Relaxed structures: amorphous Ga14Si12S45Se29

A learned potential made each cell by melting and quenching, and DFT then relaxed it at 0 K.

A cell of the glass, with its volume free (14 Ga, 45 S, 29 Se and 12 Si atoms), relaxed in r2SCAN+rVV10:
100
Lattice="13.8972 0 0 0 13.8972 0 0 0 13.8972" pbc="T T T"
S 11.938 7.017 0.163
Si 9.045 0.007 0.295
Si 12.46 4.95 0.252
S 13.527 11.375 0.419
Ga 4.157 8.798 0.522
Ga 4.966 5.014 0.62
Se 13.483 1.026 0.693
S 0.552 4.686 0.995
S 0.762 9.808 0.964
S 3.931 3.036 1.193
Se 8.977 9.178 1.195
S 3.427 6.678 1.333
S 7.041 5.021 1.479
S 8.003 1.396 1.576
S 11.437 3.78 1.725
Si 13.439 3.009 1.838
S 10.383 13.11 1.866
S 11.909 7.484 2.158
S 2.154 13.291 2.32
Se 9.714 7.454 2.592
S 3.862 9.754 2.566
Si 0.383 0.497 2.743
Ga 9.426 10.968 2.66
Si 8.642 13.863 3.002
S 5.083 0.55 3.154
Si 3.853 7.732 3.192
Se 7.336 12.037 3.164
Se 4.421 2.667 3.289
Se 6.423 5.077 3.586
S 0.459 2.429 3.673
Se 5.993 7.381 3.911
Se 12.837 13.092 3.941
Se 3.43 13.407 4.139
Se 11.109 10.655 4.365
Se 2.107 7.071 4.518
S 9.344 0.735 4.835
Se 0.544 11.755 5.066
Se 10.118 8.76 5.369
S 6.102 10.132 5.57
Se 7.535 0.31 6.057
S 6.427 2.214 6.063
S 10.815 4.903 6.128
S 9.188 3.664 6.326
Ga 7.879 9.062 6.519
Si 2.562 7.902 6.62
S 7.833 6.856 6.734
S 2.845 10.057 6.693
Si 4.819 9.423 7.061
S 13.556 11.964 7.059
Se 11.952 1.33 7.204
S 4.53 7.334 7.235
Se 0.047 0.2 7.539
Ga 9.91 6.452 7.544
S 3.189 2.151 7.571
Se 11.122 8.603 7.697
S 0.971 7.291 7.82
Ga 5.392 1.952 8.156
Se 7.981 10.735 8.333
Ga 8.618 3.606 8.567
S 6.153 13.816 8.809
S 2.596 12.642 9.05
S 9.133 1.394 9.242
Si 2.446 3.29 9.184
Se 0.165 3.668 9.194
S 6.414 3.8 9.166
Se 5.749 10.078 9.202
S 3.503 5.082 9.286
Se 11.337 1.825 9.44
S 9.961 5.237 9.478
Ga 9.876 9.758 9.604
S 10.955 11.782 9.734
Ga 2.129 6.835 9.761
Ga 4.727 12.386 9.757
S 6.765 7.043 9.863
S 0.233 10.205 10.274
S 3.503 8.514 10.573
Si 1.34 11.977 10.562
Se 2.713 1.896 10.999
Ga 8.624 6.516 10.956
Si 12.551 11.476 11.046
S 13.708 13.288 11.217
Ga 8.159 0.742 11.338
Si 0.299 4.439 11.354
S 7.659 12.373 11.406
S 0.655 6.509 11.482
Ga 5.299 7.341 11.5
Se 10.043 8.386 11.454
Ga 6.569 3.829 11.566
S 4.75 12.131 12.048
S 6.327 1.699 12.203
S 12.237 4.096 12.198
S 4.708 5.148 12.267
S 1.738 3.213 12.477
S 10.079 0.868 12.637
Se 8.472 4.812 12.61
Se 2.672 11.807 12.61
Se 2.087 9.339 13.024
Se 11.761 10.771 13.095
Se 6.116 8.77 13.219
Se 7.737 12.092 13.625

A cell of the glass, with its volume free (14 Ga, 45 S, 29 Se and 12 Si atoms), relaxed in r2SCAN+rVV10:
100
Lattice="14.0338 0 0 0 14.0338 0 0 0 14.0338" pbc="T T T"
Se 12.426 10.87 0.116
S 3.291 13.576 0.191
S 6.282 1.616 0.913
Se 2.479 8.281 1.213
S 4.043 9.858 1.228
S 2.6 3.05 1.336
Ga 4.065 1.289 1.444
S 7.41 5.362 1.374
S 10.834 1.99 1.498
S 13.001 4.263 1.508
S 3.605 6.44 1.458
Si 12.958 2.085 1.564
Se 10.344 13.855 1.569
Ga 8.52 7.386 1.683
Se 1.976 12.658 1.664
Si 12.219 10.331 2.314
S 10.319 6.112 2.37
Se 13.172 8.256 2.511
S 7.157 8.886 2.549
Si 6.488 0.8 2.842
Se 3.471 11.226 2.825
S 7.304 12.797 3.011
Se 10.118 10.381 3.224
S 13.858 1.309 3.322
Se 0.135 4.83 3.276
Se 6.631 5.15 3.413
Si 9.035 13.916 3.484
Ga 4.485 6.613 3.577
Se 13.219 11.956 3.557
S 4.558 0.877 3.673
Se 11.581 7.105 3.812
S 8.152 1.763 3.888
Se 3.245 4.63 4.43
Si 13.536 2.983 4.558
Si 11.266 11.66 4.72
Ga 6.979 8.536 4.773
Se 8.141 6.272 5.056
Se 4.641 8.341 5.107
S 10.175 13.412 5.255
S 11.612 3.158 5.42
Se 1.304 7.474 5.369
S 0.64 9.545 5.445
S 12.697 9.073 6.034
Se 7.993 10.11 6.228
Se 3.276 12.244 6.237
S 0.744 3.005 6.254
S 5.885 3.689 6.375
S 4.031 4.51 6.478
S 11.703 10.729 6.639
S 5.32 12.663 6.72
Se 13.978 13.541 6.655
Si 12.868 3.541 7.144
Ga 7.259 5.362 7.222
S 12.87 5.619 7.408
S 2.216 7.187 7.357
Se 5.515 0.717 7.513
Se 3.478 1.619 7.844
Ga 1.997 13.621 7.792
S 10.112 7.497 8.101
Ga 8.172 8.699 8.09
S 6.319 7.24 8.227
Ga 12.573 0.268 8.362
Se 8.838 4.102 8.451
S 10.455 13.294 8.464
Ga 0.762 5.902 8.566
S 0.503 10.372 8.813
S 12.341 2.449 8.862
Se 4.411 10.176 9.076
S 1.726 3.922 9.263
Si 9.822 5.888 9.447
S 3.608 8.32 9.973
S 8.314 10.115 9.967
S 1.986 13.418 10.065
Ga 1.498 9.016 10.381
Si 0.768 11.712 10.371
S 11.469 5.145 10.514
Ga 6.292 6.763 10.499
Se 10.736 12.563 10.501
S 0.512 6.971 10.619
Ga 6.098 10.402 10.735
Se 13.123 13.394 10.695
S 5.333 4.795 10.94
S 8.534 6.38 11.148
S 11.397 9.13 11.124
Si 2.086 4.005 11.325
Ga 12.361 7.039 11.3
Ga 8.502 8.607 11.702
Se 9.303 14.029 11.822
S 6.053 12.374 11.873
S 2.718 2.065 11.968
Se 3.588 5.593 12.028
S 6.14 8.478 12.068
Se 1.357 10.589 12.204
S 0.574 4.36 12.782
Se 7.957 12.532 12.961
Si 11.536 8.945 13.237
Si 1.499 2.604 13.644
S 12.474 7.119 13.575
S 13.915 1.169 13.937
Se 9.294 9.075 13.931

A cell of the glass, with its volume free (14 Ga, 45 S, 29 Se and 12 Si atoms), relaxed in r2SCAN+rVV10:
100
Lattice="14.028 0 0 0 14.028 0 0 0 14.028" pbc="T T T"
S 1.107 12.694 0.044
S 0.475 5.53 0.083
Ga 6.963 3.963 0.191
Se 0.076 1.991 0.305
Se 1.164 9.214 0.581
Si 1.287 3.775 0.989
S 12.109 11.614 0.986
Se 9.095 3.694 1.23
Se 10.032 12.219 1.212
Si 3.362 9.46 1.401
Se 3.366 0.717 1.61
Se 4.009 7.325 1.714
S 8.212 7.178 1.858
Se 5.31 4.208 2.138
S 11.916 8.221 2.246
Se 5.295 1.61 2.489
Si 8.592 5.304 2.759
Ga 9.749 8.262 3.04
Ga 12.406 10.469 2.974
Se 9.046 10.716 3.072
Se 1.418 3.932 3.229
S 3.684 10.461 3.208
Se 13.356 0.389 3.408
Ga 2.341 1.751 3.603
S 0.405 10.946 3.728
Se 12.268 2.448 3.862
Se 6.749 4.568 3.949
Ga 3.876 8.298 3.968
Se 10.029 1.832 4.075
Se 10.186 5.453 4.424
S 10.726 11.168 4.384
S 6.063 8.171 4.675
S 0.957 0.432 4.839
Se 1.879 7.252 4.757
Se 4.42 1.925 4.871
S 9.745 7.519 5.142
S 6.68 13.876 5.661
Si 0.067 10.857 5.819
S 5.505 12.33 6.199
Se 8.77 13.126 6.217
S 12.899 9.114 6.261
Se 9.888 1.09 6.355
S 12.949 12.61 6.371
Si 5.795 7.388 6.592
Ga 1.228 8.36 6.719
S 4.247 5.959 6.825
S 1.848 10.571 6.894
Se 3.598 2.762 7.254
S 6.072 2.86 7.489
S 7.48 6.515 7.566
S 5.267 9.269 7.554
S 9.538 9.709 7.617
S 0.658 5.325 8.009
S 11.363 6.458 7.974
Ga 11.747 10.028 8.116
Ga 5.829 5.14 8.184
S 5 12.459 8.201
S 12.423 12.201 8.301
Se 2.976 13.307 8.264
S 1.104 7.225 8.671
Se 12.322 2.897 8.765
Si 12.747 5.107 8.921
S 6.639 1.71 9.007
Se 8.607 11.05 9.115
Se 3.22 1.445 9.153
S 4.372 8.772 9.277
S 9.666 0.546 9.67
Si 11.419 7.352 9.901
S 12.283 9.221 10.177
S 5.156 4.625 10.293
Ga 10.663 2.469 10.443
S 9.289 7.429 10.505
Se 8.984 4.255 10.56
Ga 8.244 9.451 10.796
Ga 6.849 3.136 10.864
S 12.53 5.841 10.924
S 13.902 0.255 11.034
S 1.423 3.898 11.062
Se 5.819 8.783 11.058
S 1.732 11.179 11.278
Si 9.978 0.013 11.665
Ga 5.288 6.464 11.652
S 11.058 12.162 11.904
S 3.014 0.533 12.026
Si 1.391 13.187 11.959
Ga 1.11 1.907 12.112
Se 3.046 7.014 12.178
Ga 9.111 5.998 12.345
S 10.894 1.668 12.583
S 8.105 13.366 12.576
Si 2.055 5.055 12.717
Se 6.253 2.167 12.909
Si 9.305 11.696 12.957
S 8.415 9.835 13.068
S 6.947 6.107 13.239
Si 2.031 10.9 13.373
S 10.944 6.122 13.743
S 4.101 10.642 13.799
S 3.197 3.749 13.997
Se 11.651 8.188 13.972

A cell of the glass, with its volume free (14 Ga, 45 S, 29 Se and 12 Si atoms), relaxed in r2SCAN+rVV10:
100
Lattice="14.091 0 0 0 14.091 0 0 0 14.091" pbc="T T T"
Ga 9.75 5.712 0.093
S 9.161 2.163 0.215
S 5.971 3.862 0.316
Ga 3.376 0.193 0.428
Si 1.41 8.109 0.518
S 14.088 0.907 0.569
Se 11.034 7.587 0.637
Si 0.322 12.856 0.652
Se 0.387 6.072 0.868
S 2.352 12.383 1.045
Si 5.407 1.978 1.22
Si 7.756 3.393 1.385
Se 11.275 11.521 1.404
Ga 4.005 8.921 1.453
S 3.383 1.975 1.823
S 5.429 10.688 1.754
S 13.362 11.783 2.147
S 10.149 13.264 2.086
Se 8.875 5.12 2.208
Se 5.251 7.013 2.484
Se 1.868 9.099 2.505
Se 3.459 5.426 2.625
S 6.986 1.926 2.707
S 8.118 8.647 3.039
Se 12.654 3.581 3.193
Si 6.429 9.855 3.399
Se 13.144 1.321 3.677
S 9.873 13.079 4.118
S 2.204 6.092 4.286
Se 5.088 8.354 4.623
Ga 11.12 0.748 4.822
S 10.881 6.059 4.939
Ga 7.523 7.443 4.942
S 6.758 11.414 4.897
Se 7.066 5.146 5.039
Si 11.407 3.979 5.073
S 9.845 2.596 5.222
Se 1.413 2.912 5.17
Se 2.669 1.026 5.613
Se 2.675 4.798 5.993
Se 3.633 11.573 6.112
Se 11.818 10.329 6.319
S 13.867 7.445 6.377
Se 5.719 10.366 6.523
Si 12.189 6.158 6.617
S 8.351 8.598 6.647
S 12.593 4.116 6.904
Se 14.014 12.949 6.868
Se 12.151 0.352 7.064
Ga 6.314 4.963 7.259
S 5.232 3.032 7.41
Se 2.123 10.49 7.449
Se 1.638 0.264 7.59
Se 8.446 13.695 7.626
Si 12.713 8.718 7.66
S 5.187 7.01 7.754
S 10.318 10.858 7.854
S 11.167 7.254 8.218
Ga 7.405 7.577 8.375
Ga 10.634 13.025 8.36
S 8.504 1.657 8.493
S 8.136 5.335 8.755
Ga 6.225 1.941 9.048
S 5.141 13.978 9.274
S 2.218 11.602 9.436
S 13.602 9.285 9.453
Se 2.857 3.007 9.564
Ga 4.302 7.305 9.859
S 6.583 12.762 10
S 2.178 6.523 10.102
S 7.219 8.863 10.151
S 4.462 9.548 10.4
Ga 12.106 7.894 10.501
Se 11.354 13.879 10.466
Ga 8.795 1.636 10.834
S 2.531 10.119 10.773
Ga 7.533 4.752 10.898
Si 3.182 4.868 10.908
Se 10.141 3.651 11.007
S 6.684 2.616 11.241
S 13.893 1.918 11.275
S 5.159 5.676 11.25
S 10.639 9.295 11.366
Si 1.888 2.436 11.497
Se 12.775 5.972 11.702
Ga 8.673 8.334 11.783
Se 5.717 11.821 11.839
S 9.582 13.893 11.791
S 2.503 0.468 12.219
Si 0.34 0.391 12.639
S 8.111 6.203 12.614
S 2.418 4.049 12.749
S 13.818 12.469 12.677
Se 7.845 11.36 12.766
Se 10.677 3.468 13.347
S 13.953 9.041 13.427
S 3.256 8.124 13.557
S 7.697 9.4 13.613
Si 12.975 7.156 13.652
S 5.601 0.255 14.087

A cell of the glass, with its volume free (14 Ga, 45 S, 29 Se and 12 Si atoms), relaxed in r2SCAN+rVV10:
100
Lattice="13.8973 0 0 0 13.8973 0 0 0 13.8973" pbc="T T T"
Se 0.123 5.003 0.265
S 6.53 12.105 0.395
Ga 7.194 3.923 0.721
S 2.426 11.833 0.747
Ga 3.296 1.433 0.901
Ga 8.17 6.793 1.026
S 12.163 12.615 1.222
S 3.706 3.69 1.328
Ga 2.272 5.648 1.331
Ga 13.509 0.489 1.64
S 7.11 1.846 1.707
Se 9.797 1.837 1.676
S 12.138 2.406 1.692
S 9.333 8.575 1.843
Se 13.089 8.798 1.875
S 6.77 5.553 2.254
Si 2.542 12.771 2.649
S 4.037 0.356 2.746
S 4.766 10.433 2.714
S 12.399 7.011 2.991
S 2.105 6.908 3.174
S 5.701 8.838 3.27
S 0.74 13.571 3.457
Si 9.666 1.222 3.891
Ga 12.255 3.086 3.909
Se 9.563 8.155 3.946
Se 0.545 3.998 4.027
Si 0.289 6.271 4.046
Se 3.089 11.01 4.127
Se 8.515 13.152 4.144
S 8.991 4.621 4.496
Se 7.692 9.532 4.711
S 11.501 1.172 4.889
Se 8.111 2.633 4.929
S 10.959 4.783 4.879
S 3.786 2.963 5.291
Se 12.546 11.445 5.259
Se 5.281 6.379 5.399
Se 0.11 7.318 6.048
Se 4.43 8.278 6.359
Se 10.566 10.916 6.389
Se 9.27 12.89 6.38
S 3.411 13.544 6.562
Ga 4.325 4.621 6.708
Si 4.053 1.632 6.883
Se 8.34 6.621 6.891
Se 7.735 8.962 7.032
Se 0.067 11.898 7.045
Se 13.811 0.395 7.225
S 13.451 3.527 7.288
Se 6.608 11.778 7.418
S 6.174 1.778 7.476
Ga 0.566 5.552 7.538
S 10.344 6.624 7.816
S 6.121 3.741 7.963
Si 2.024 0.278 8.105
S 2.803 5.377 8.252
S 4.722 10.799 8.314
Ga 3.522 7.538 8.543
S 2.911 2.127 8.617
S 2.064 9.292 8.627
Si 12.882 3.926 9.306
S 13.455 5.943 9.582
Si 7.378 12.297 9.566
S 9.242 13.321 9.579
S 10.788 3.596 9.657
Si 10.016 5.568 9.702
S 1.815 12.898 9.749
Se 12.821 9.074 9.864
Ga 3.949 12.288 9.982
Se 12.419 11.389 10.137
Se 5.769 13.835 10.136
S 5.024 7.453 10.189
S 7.995 5.297 10.29
S 1.047 9.063 10.392
Ga 5.424 9.63 10.353
Se 13.879 2.358 10.602
Se 7.657 10.347 10.655
S 10.647 6.838 11.295
S 2.957 3.928 11.687
S 3.906 10.812 11.74
Si 9.454 13.68 11.737
S 11.393 0.611 12.034
Si 8.747 6.202 12.071
S 8.027 1.225 12.216
S 13.216 11.555 12.189
Ga 0.98 3.314 12.533
S 6.09 3.95 12.642
Se 0.294 7.073 12.91
S 7.5 7.652 12.907
S 9.665 11.878 12.864
S 4.5 0.689 12.994
Si 11.632 12.675 13.096
Si 4.198 4.553 13.269
Ga 4.419 12.283 13.565
Se 1.143 1.126 13.734
Se 3.86 6.731 13.812
S 12.498 8.134 13.759
Ga 6.676 0.408 13.863
Se 9.422 4.853 13.853

A cell of the glass, with its volume free (14 Ga, 45 S, 29 Se and 12 Si atoms), relaxed in r2SCAN+rVV10:
100
Lattice="14.0502 0 0 0 14.0502 0 0 0 14.0502" pbc="T T T"
Se 7.818 9.346 0.055
S 2.566 10.897 0.262
Se 8.898 7.295 0.393
Si 3.725 3.748 0.518
S 13.386 10.951 0.604
Ga 9.054 12.824 0.991
S 6.832 13.176 0.993
Se 8.312 3.823 1.128
S 1.799 3.056 1.157
Se 10.932 7.908 1.481
Si 1.078 11.595 1.631
Si 6.246 3.052 1.672
Se 10.496 0.572 1.817
S 4.855 4.683 2.043
S 1.145 13.641 1.999
Se 13.526 5.378 2.179
Se 1.484 8.334 2.219
Se 4.741 8.918 2.208
S 9.861 11.131 2.49
Se 11.264 5.858 2.568
Ga 8.873 2.195 2.801
S 4.429 11.021 3.259
Se 6.646 1.593 3.372
Se 1.452 10.296 3.582
Se 0.851 6.542 3.665
Ga 10.55 13.07 3.659
Se 8.196 10.45 3.838
S 8.386 6.49 3.945
S 5.285 7.799 3.93
Ga 0.467 13.783 4.182
S 13.935 1.955 4.294
S 12.603 12.352 4.356
S 10.262 2.949 4.497
S 7.121 5.146 4.875
S 5.204 10.951 4.978
S 8.829 13.548 4.969
Se 3.311 7.857 5.092
S 10.96 8.596 5.08
S 3.193 3.224 5.309
S 2.138 12.813 5.284
Si 1.131 2.769 5.745
Si 9.4 7.261 5.689
Si 9.451 9.95 5.764
Ga 8.793 4.077 5.941
Ga 9.842 1.171 5.971
S 0.552 4.792 6.301
Ga 12.071 12.23 6.604
Si 2.669 4.771 6.669
S 8.082 8.618 6.71
S 3.849 6.552 6.767
S 11.854 0.534 6.933
Se 10.238 5.637 6.982
S 8.18 2.241 7.189
S 10.064 11.326 7.196
Ga 1.732 11.963 7.352
Se 1.079 1.478 7.674
S 3.259 10.201 7.661
Se 13.635 11.153 7.915
S 3.054 2.038 8.502
S 6.087 12.327 8.458
Se 2.999 4.224 8.883
Se 0.745 7.679 8.895
Se 11.33 7.946 8.952
Si 4.121 11.569 9.006
Ga 11.449 0.917 9.12
S 6.834 6.285 9.08
S 2.693 13.103 9.128
S 12.961 6.547 9.424
Ga 8.317 2.408 9.53
Se 12.382 3.007 9.677
S 9.269 0.308 9.765
Se 4.954 7.124 9.885
S 8.276 10.371 10.233
Se 6.126 2.797 10.383
S 9.247 4.308 10.361
Si 6.556 11.577 10.379
S 11.832 9.537 10.454
Si 7.198 4.787 10.568
S 12.462 13.593 10.728
Ga 0.241 9.067 10.751
S 4.696 10.637 10.87
Ga 13.459 1.588 11.238
S 0.854 11.151 11.351
Ga 10.427 0.016 11.762
S 6.703 13.229 11.775
Se 1.668 1.624 11.875
S 5.738 7.695 11.86
S 11.047 8.863 12.231
Ga 9.163 10.183 12.282
Se 6.592 5.788 12.62
S 10.36 2.056 12.808
Se 3.003 5.03 12.779
S 0.533 8.162 12.823
Se 13.284 4.359 12.931
Si 1.37 3.486 13.147
S 10.103 12.23 13.096
Si 0.806 10.22 13.237
Se 12.424 2.169 13.543
S 6.231 12.049 13.45
Se 5.105 2.044 14.003
